Relaxed point defects in PtSe2 (P-3m1)

Each is one defect in a periodic cell, named by the atoms that it adds and removes. Nearby atoms may have rearranged, and its site needn't be the most stable one. Unless it was free, the lattice is the bulk crystal's, which may come from another functional.

One Se vacancy (Pt18Se35), relaxed in r2SCAN+rVV10:
53
Lattice="11.1878 0 0 -5.5939 9.6889 0 22.3755 12.9185 10.5429" pbc="T T T"
Se 3.69 2.157 1.284
Se 7.498 2.157 1.284
Se 1.848 5.347 1.284
Se 9.339 5.347 1.284
Se 5.594 5.383 1.312
Se 0 8.612 1.291
Se 3.752 8.644 1.284
Se 7.436 8.644 1.284
Se 9.321 7.534 3.973
Se 13.055 7.534 3.973
Se 16.782 7.538 3.991
Se 7.438 10.777 3.977
Se 11.188 10.768 3.973
Se 14.937 10.777 3.977
Se 5.594 13.972 3.977
Se 9.322 13.994 3.991
Se 13.054 13.994 3.991
Pt 9.317 9.693 5.27
Pt 13.059 9.693 5.27
Pt 16.782 9.69 5.294
Pt 11.188 12.917 5.286
Pt 14.918 12.918 5.294
Pt 18.645 12.918 5.294
Pt 5.594 16.141 5.27
Pt 9.322 16.149 5.286
Pt 13.054 16.149 5.286
Se 14.907 8.614 6.581
Se 18.656 8.614 6.581
Se 22.376 8.612 6.565
Se 13.048 11.833 6.581
Se 16.782 11.842 6.593
Se 20.515 11.833 6.581
Se 11.188 15.072 6.589
Se 14.923 15.08 6.581
Se 18.64 15.08 6.581
Se 27.969 13.997 9.245
Se 18.62 17.24 9.236
Se 26.131 17.24 9.236
Se 16.782 20.424 9.236
Se 20.509 20.454 9.245
Se 24.242 20.454 9.245
Se 20.539 14.011 9.252
Se 24.212 14.011 9.252
Se 22.376 17.192 9.252
Pt 22.376 12.944 10.503
Pt 26.097 12.923 10.533
Pt 29.842 12.923 10.533
Pt 20.533 16.135 10.503
Pt 24.218 16.135 10.503
Pt 27.969 16.154 10.541
Pt 22.376 19.369 10.533
Pt 26.11 19.375 10.541
Pt 29.829 19.375 10.541
